Relaxed structures from a DFT study of HiPr-amd adsorbed on Co(0001)

They can include metastable forms and reference structures, such as a clean host or a free molecule. Learned potentials proposed many of the starting structures, and made any amorphous part.

A slab (C8Co100H18N2, net moment 163.9 μB), relaxed in rev-vdW-DF2 with the first 50 atoms held:
128
Lattice="12.3913 0 0 -6.1956 10.7311 0 0 0 25" pbc="T T F"
Co 0 1.431 6
Co 2.478 1.431 6
Co 4.956 1.431 6
Co 7.435 1.431 6
Co 9.913 1.431 6
Co -1.239 3.577 6
Co 1.239 3.577 6
Co 3.717 3.577 6
Co 6.196 3.577 6
Co 8.674 3.577 6
Co -2.478 5.723 6
Co 0 5.723 6
Co 2.478 5.723 6
Co 4.957 5.723 6
Co 7.435 5.723 6
Co -3.717 7.87 6
Co -1.239 7.87 6
Co 1.239 7.87 6
Co 3.717 7.87 6
Co 6.196 7.87 6
Co -4.957 10.016 6
Co -2.478 10.016 6
Co 0 10.016 6
Co 2.478 10.016 6
Co 4.957 10.016 6
Co 1.239 0.715 8.001
Co 3.717 0.715 8.001
Co 6.196 0.715 8.001
Co 8.674 0.715 8.001
Co 11.152 0.715 8.001
Co 0 2.862 8.001
Co 2.478 2.862 8.001
Co 4.957 2.862 8.001
Co 7.435 2.862 8.001
Co 9.913 2.862 8.001
Co -1.239 5.008 8.001
Co 1.239 5.008 8.001
Co 3.717 5.008 8.001
Co 6.196 5.008 8.001
Co 8.674 5.008 8.001
Co -2.478 7.154 8.001
Co 0 7.154 8.001
Co 2.478 7.154 8.001
Co 4.957 7.154 8.001
Co 7.435 7.154 8.001
Co -3.717 9.3 8.001
Co -1.239 9.3 8.001
Co 1.239 9.3 8.001
Co 3.717 9.3 8.001
Co 6.196 9.3 8.001
Co -0.005 1.436 10.041
Co 2.478 1.434 10.024
Co 7.434 1.43 10.022
Co 9.915 1.436 10.042
Co -1.244 3.582 10.047
Co 1.231 3.584 10.034
Co 8.672 3.582 10.04
Co -2.48 5.729 10.048
Co -0.009 5.73 10.043
Co 2.478 5.718 10.034
Co 4.957 5.721 10.046
Co 7.432 5.719 10.044
Co -3.72 7.866 10.039
Co 1.239 7.861 10.033
Co 3.719 7.868 10.044
Co 6.196 7.868 10.046
Co -4.959 10.018 10.033
Co 2.484 10.018 10.032
Co 4.958 10.018 10.043
Co 4.958 1.44 10.085
Co 3.73 3.563 10.055
Co 6.176 3.566 10.064
Co -1.244 7.888 10.058
Co -2.471 10.023 10.056
Co -0.011 10.01 10.054
Co 1.228 0.712 11.967
Co 3.675 0.728 12.031
Co 6.264 0.664 11.998
Co 8.698 0.716 11.968
Co 11.155 0.716 11.99
Co -0.015 2.866 11.982
Co 2.439 2.869 11.953
Co 7.448 2.853 11.957
Co 9.909 2.866 11.99
Co -1.248 5.018 11.992
Co 1.227 5.019 11.972
Co 3.715 5.011 11.971
Co 6.196 5.003 11.986
Co 8.671 5.011 11.99
Co 2.487 7.14 11.978
Co 7.434 7.148 11.989
Co -2.474 7.173 11.987
Co -0.007 7.16 11.978
Co 4.96 7.152 11.99
Co -3.734 9.288 11.964
Co 1.292 9.259 11.954
Co 3.733 9.296 11.985
Co 6.195 9.299 11.985
Co 4.93 2.854 12.125
Co -1.251 9.355 12.103
N -0.744 10.591 13.604
C 4.371 0.767 13.904
N 4.896 2.163 14.105
H 0.939 9.507 14.13
H 5.918 2.065 14.178
H 3.199 4.519 14.364
H 2.333 2.999 14.684
H 5.668 4.703 14.693
H -1.085 8.139 14.737
H -3.165 10.016 14.677
C 0.093 9.968 14.69
C 3.332 0.313 14.916
H 2.43 0.937 14.882
H 7.501 1.007 15.089
C 3.108 3.676 15.073
C 4.456 2.997 15.272
C -0.594 8.828 15.443
C 6.903 0.262 15.64
C 5.544 4.027 15.557
H 6.516 3.552 15.765
H 3.722 0.327 15.951
H 2.752 4.084 16.031
H 0.166 8.258 16
H 4.383 2.318 16.141
H 6.14 0.777 16.244
H -1.341 9.186 16.164
H 1.385 10.48 16.338
H 5.265 4.636 16.428

A slab (C8Co100H18N2, net moment 164 μB), relaxed in rev-vdW-DF2 with the first 50 atoms held:
128
Lattice="12.3913 0 0 -6.1956 10.7311 0 0 0 25" pbc="T T F"
Co 0 1.431 6
Co 2.478 1.431 6
Co 4.956 1.431 6
Co 7.435 1.431 6
Co 9.913 1.431 6
Co -1.239 3.577 6
Co 1.239 3.577 6
Co 3.717 3.577 6
Co 6.196 3.577 6
Co 8.674 3.577 6
Co -2.478 5.723 6
Co 0 5.723 6
Co 2.478 5.723 6
Co 4.957 5.723 6
Co 7.435 5.723 6
Co -3.717 7.87 6
Co -1.239 7.87 6
Co 1.239 7.87 6
Co 3.717 7.87 6
Co 6.196 7.87 6
Co -4.957 10.016 6
Co -2.478 10.016 6
Co 0 10.016 6
Co 2.478 10.016 6
Co 4.957 10.016 6
Co 1.239 0.715 8.001
Co 3.717 0.715 8.001
Co 6.196 0.715 8.001
Co 8.674 0.715 8.001
Co 11.152 0.715 8.001
Co 0 2.862 8.001
Co 2.478 2.862 8.001
Co 4.957 2.862 8.001
Co 7.435 2.862 8.001
Co 9.913 2.862 8.001
Co -1.239 5.008 8.001
Co 1.239 5.008 8.001
Co 3.717 5.008 8.001
Co 6.196 5.008 8.001
Co 8.674 5.008 8.001
Co -2.478 7.154 8.001
Co 0 7.154 8.001
Co 2.478 7.154 8.001
Co 4.957 7.154 8.001
Co 7.435 7.154 8.001
Co -3.717 9.3 8.001
Co -1.239 9.3 8.001
Co 1.239 9.3 8.001
Co 3.717 9.3 8.001
Co 6.196 9.3 8.001
Co -0.003 1.435 10.039
Co 2.472 1.438 10.047
Co 4.946 1.44 10.032
Co -1.242 3.574 10.044
Co 1.237 3.584 10.048
Co 3.707 3.586 10.043
Co 6.195 3.571 10.034
Co 8.673 3.575 10.046
Co -2.478 5.723 10.045
Co -0.003 5.72 10.039
Co 4.955 5.717 10.033
Co 7.437 5.72 10.039
Co -3.715 7.873 10.039
Co -1.24 7.872 10.03
Co 6.2 7.872 10.028
Co -4.957 10.022 10.04
Co -2.486 10.023 10.039
Co -0.004 10.021 10.015
Co 4.948 10.013 10.032
Co 7.448 1.417 10.055
Co 9.894 1.422 10.065
Co 2.472 5.745 10.063
Co 1.252 7.873 10.057
Co 3.705 7.864 10.069
Co 2.487 10.025 10.088
Co 6.153 0.726 11.946
Co 1.235 0.722 11.989
Co 3.701 0.722 11.982
Co 11.164 0.709 11.96
Co -0.003 2.865 11.99
Co 2.469 2.874 11.992
Co 4.943 2.874 11.972
Co 7.433 2.863 11.973
Co 9.915 2.859 11.986
Co -1.24 5.004 11.989
Co 1.241 5.026 11.989
Co 3.709 5.019 11.981
Co 6.207 4.99 11.971
Co 8.678 5.006 11.988
Co -0.014 7.145 11.961
Co 5.014 7.112 11.958
Co 7.46 7.149 11.968
Co -2.474 7.153 11.983
Co 3.778 9.237 12.036
Co -3.716 9.302 11.987
Co -1.255 9.3 11.96
Co 1.189 9.328 11.999
Co 6.217 9.305 11.961
Co 8.652 0.712 12.126
Co 2.47 7.211 12.137
N 2.892 8.457 13.669
C 1.816 9.41 13.868
N 8.611 0.042 14.107
H 5.356 7.112 14.134
H 3.43 10.608 14.184
H 7.135 2.527 14.372
H 0.307 8.047 14.569
H 5.486 8.837 14.602
H 6.115 1.1 14.673
H 3.247 5.818 14.663
H 9.609 2.471 14.769
H -0.102 9.744 14.848
C 5.028 7.874 14.876
C 3.513 7.951 14.946
C 0.724 9.022 14.855
C 6.949 1.694 15.074
C 8.219 0.884 15.287
H 1.842 6.603 15.411
C 2.938 6.599 15.377
C 9.396 1.798 15.617
H 3.26 8.703 15.719
H 10.309 1.224 15.84
H 5.44 7.546 15.845
H 1.104 8.942 15.892
H 6.624 2.133 16.03
H 8.06 0.196 16.136
H 3.32 6.326 16.374
H 9.158 2.418 16.493

A slab (C8Co100H18N2, net moment 164.4 μB), relaxed in rev-vdW-DF2 with the first 50 atoms held:
128
Lattice="12.3913 0 0 -6.1956 10.7311 0 0 0 25" pbc="T T F"
Co 0 1.431 6
Co 2.478 1.431 6
Co 4.956 1.431 6
Co 7.435 1.431 6
Co 9.913 1.431 6
Co -1.239 3.577 6
Co 1.239 3.577 6
Co 3.717 3.577 6
Co 6.196 3.577 6
Co 8.674 3.577 6
Co -2.478 5.723 6
Co 0 5.723 6
Co 2.478 5.723 6
Co 4.957 5.723 6
Co 7.435 5.723 6
Co -3.717 7.87 6
Co -1.239 7.87 6
Co 1.239 7.87 6
Co 3.717 7.87 6
Co 6.196 7.87 6
Co -4.957 10.016 6
Co -2.478 10.016 6
Co 0 10.016 6
Co 2.478 10.016 6
Co 4.957 10.016 6
Co 1.239 0.715 8.001
Co 3.717 0.715 8.001
Co 6.196 0.715 8.001
Co 8.674 0.715 8.001
Co 11.152 0.715 8.001
Co 0 2.862 8.001
Co 2.478 2.862 8.001
Co 4.957 2.862 8.001
Co 7.435 2.862 8.001
Co 9.913 2.862 8.001
Co -1.239 5.008 8.001
Co 1.239 5.008 8.001
Co 3.717 5.008 8.001
Co 6.196 5.008 8.001
Co 8.674 5.008 8.001
Co -2.478 7.154 8.001
Co 0 7.154 8.001
Co 2.478 7.154 8.001
Co 4.957 7.154 8.001
Co 7.435 7.154 8.001
Co -3.717 9.3 8.001
Co -1.239 9.3 8.001
Co 1.239 9.3 8.001
Co 3.717 9.3 8.001
Co 6.196 9.3 8.001
Co 2.473 1.433 10.032
Co 4.951 1.435 10.036
Co 7.428 1.436 10.025
Co 1.224 3.571 10.043
Co 3.718 3.584 10.037
Co 6.198 3.584 10.036
Co -2.487 5.728 10.03
Co -0.001 5.724 10.03
Co 2.483 5.725 10.037
Co 4.958 5.726 10.047
Co 7.433 5.723 10.042
Co -3.722 7.872 10.043
Co -1.241 7.871 10.043
Co 1.237 7.865 10.04
Co 3.722 7.869 10.038
Co 6.192 7.873 10.044
Co -4.962 10.015 10.04
Co -2.482 10.015 10.043
Co -0.007 10.015 10.036
Co 2.477 10.011 10.027
Co -0.021 1.44 10.08
Co 9.922 1.438 10.083
Co -1.243 3.556 10.094
Co 8.7 3.566 10.066
Co 4.957 10.039 10.061
Co 8.623 0.687 11.937
Co -1.254 5.045 11.946
Co 1.246 0.693 11.957
Co 3.717 0.711 11.973
Co 6.171 0.713 11.965
Co 2.505 2.865 11.959
Co 4.962 2.865 11.977
Co 7.415 2.873 11.964
Co 1.254 5.047 11.954
Co 3.723 5.016 11.984
Co 6.196 5.011 11.988
Co 8.665 5.019 11.972
Co -2.485 7.163 11.981
Co -0.005 7.156 11.988
Co 2.477 7.158 11.987
Co 4.959 7.157 11.991
Co 7.429 7.159 11.989
Co -3.721 9.298 11.989
Co -1.244 9.299 11.99
Co 1.22 9.283 11.968
Co 3.712 9.274 11.961
Co 6.191 9.303 11.988
Co 11.151 0.715 12.119
Co 0.068 2.893 12.068
Co 9.906 2.868 12.198
H 8.676 0.257 13.787
N 10.243 1.662 13.754
H 2.435 2.242 14.073
C -1.684 2.922 14.082
N -0.22 3.023 14.107
H 0.026 4.004 14.299
C 9.24 0.881 14.54
H 7.637 2.359 14.701
H 8.958 4.056 14.722
H 0.339 1.122 14.787
H -1.903 4.931 14.779
H 4.492 10.007 14.784
C 10.02 3.95 14.966
C 0.509 2.164 15.109
C 1.994 2.488 15.058
C 8.166 1.622 15.326
H 2.181 3.555 15.265
C 3.767 10.568 15.394
H 7.42 0.88 15.65
H 2.537 1.889 15.803
H 3.032 9.855 15.798
H 10.125 3.73 16.041
H 10.49 0.3 16.24
H 8.559 2.117 16.225
C -0.001 2.366 16.537
H -1.065 2.127 16.648
H 0.159 3.406 16.866
H 0.56 1.708 17.216

A slab (C8Co100H18N2, net moment 164 μB), relaxed in rev-vdW-DF2 with the first 50 atoms held:
128
Lattice="12.3913 0 0 -6.1956 10.7311 0 0 0 25" pbc="T T F"
Co 0 1.431 6
Co 2.478 1.431 6
Co 4.956 1.431 6
Co 7.435 1.431 6
Co 9.913 1.431 6
Co -1.239 3.577 6
Co 1.239 3.577 6
Co 3.717 3.577 6
Co 6.196 3.577 6
Co 8.674 3.577 6
Co -2.478 5.723 6
Co 0 5.723 6
Co 2.478 5.723 6
Co 4.957 5.723 6
Co 7.435 5.723 6
Co -3.717 7.87 6
Co -1.239 7.87 6
Co 1.239 7.87 6
Co 3.717 7.87 6
Co 6.196 7.87 6
Co -4.957 10.016 6
Co -2.478 10.016 6
Co 0 10.016 6
Co 2.478 10.016 6
Co 4.957 10.016 6
Co 1.239 0.715 8.001
Co 3.717 0.715 8.001
Co 6.196 0.715 8.001
Co 8.674 0.715 8.001
Co 11.152 0.715 8.001
Co 0 2.862 8.001
Co 2.478 2.862 8.001
Co 4.957 2.862 8.001
Co 7.435 2.862 8.001
Co 9.913 2.862 8.001
Co -1.239 5.008 8.001
Co 1.239 5.008 8.001
Co 3.717 5.008 8.001
Co 6.196 5.008 8.001
Co 8.674 5.008 8.001
Co -2.478 7.154 8.001
Co 0 7.154 8.001
Co 2.478 7.154 8.001
Co 4.957 7.154 8.001
Co 7.435 7.154 8.001
Co -3.717 9.3 8.001
Co -1.239 9.3 8.001
Co 1.239 9.3 8.001
Co 3.717 9.3 8.001
Co 6.196 9.3 8.001
Co -0.001 1.427 10.034
Co 2.48 1.428 10.039
Co 4.956 1.431 10.043
Co 7.432 1.427 10.037
Co 1.243 3.58 10.031
Co 3.719 3.581 10.039
Co 6.193 3.58 10.028
Co 8.684 3.578 10.049
Co -0.009 5.719 10.036
Co 2.477 5.73 10.04
Co 4.949 5.732 10.039
Co 7.433 5.727 10.013
Co 1.237 7.873 10.037
Co 3.712 7.877 10.048
Co 6.185 7.882 10.034
Co -4.958 10.01 10.037
Co -2.478 10.014 10.043
Co -0.004 10.012 10.042
Co 2.479 10.024 10.046
Co 4.949 10.026 10.046
Co 9.909 1.456 10.063
Co -1.249 3.579 10.079
Co -2.468 5.727 10.094
Co -3.701 7.855 10.054
Co -1.258 7.857 10.061
Co 7.388 7.171 11.939
Co 1.251 0.695 11.974
Co 3.719 0.713 11.985
Co 6.193 0.71 11.984
Co 8.676 0.736 11.985
Co 11.143 0.729 11.978
Co 0.057 2.824 11.963
Co 7.414 2.847 11.955
Co 2.503 2.856 11.969
Co 4.958 2.86 11.982
Co 1.263 5.01 11.964
Co 3.719 5.01 11.986
Co 6.177 5.011 11.958
Co 8.612 5.021 11.995
Co 0.011 7.142 11.959
Co 2.475 7.16 11.987
Co 4.942 7.163 11.987
Co -3.726 9.298 11.973
Co -1.243 9.293 11.979
Co 1.241 9.305 11.981
Co 3.711 9.313 11.991
Co 6.188 9.31 11.987
Co 9.903 2.937 12.122
Co -1.175 4.963 12.074
Co -2.496 7.127 12.117
N -2.083 4.203 13.694
C 9.19 5.086 13.889
H 0.325 2.724 14.101
N -2.803 6.524 14.107
H -0.894 8.543 14.127
H -3.677 7.034 14.305
H 10.592 1.438 14.491
H 7.627 3.694 14.47
H 0.48 4.415 14.679
C 8.072 4.635 14.828
C -0.004 3.447 14.883
C -1.518 3.551 14.93
H 7.267 5.384 14.853
H -0.943 6.256 15.035
C -1.433 8.353 15.074
H -2.315 9.014 15.108
H 9.167 2.195 15.232
C 10.264 2.179 15.24
C -1.831 6.887 15.201
H 0.382 3.047 15.834
H -1.772 4.223 15.765
H 8.42 4.471 15.863
H -0.757 8.635 15.895
H 10.603 1.836 16.23
C -2.41 6.665 16.603
H -3.331 7.256 16.735
H -2.643 5.619 16.826
H -1.684 7.01 17.355
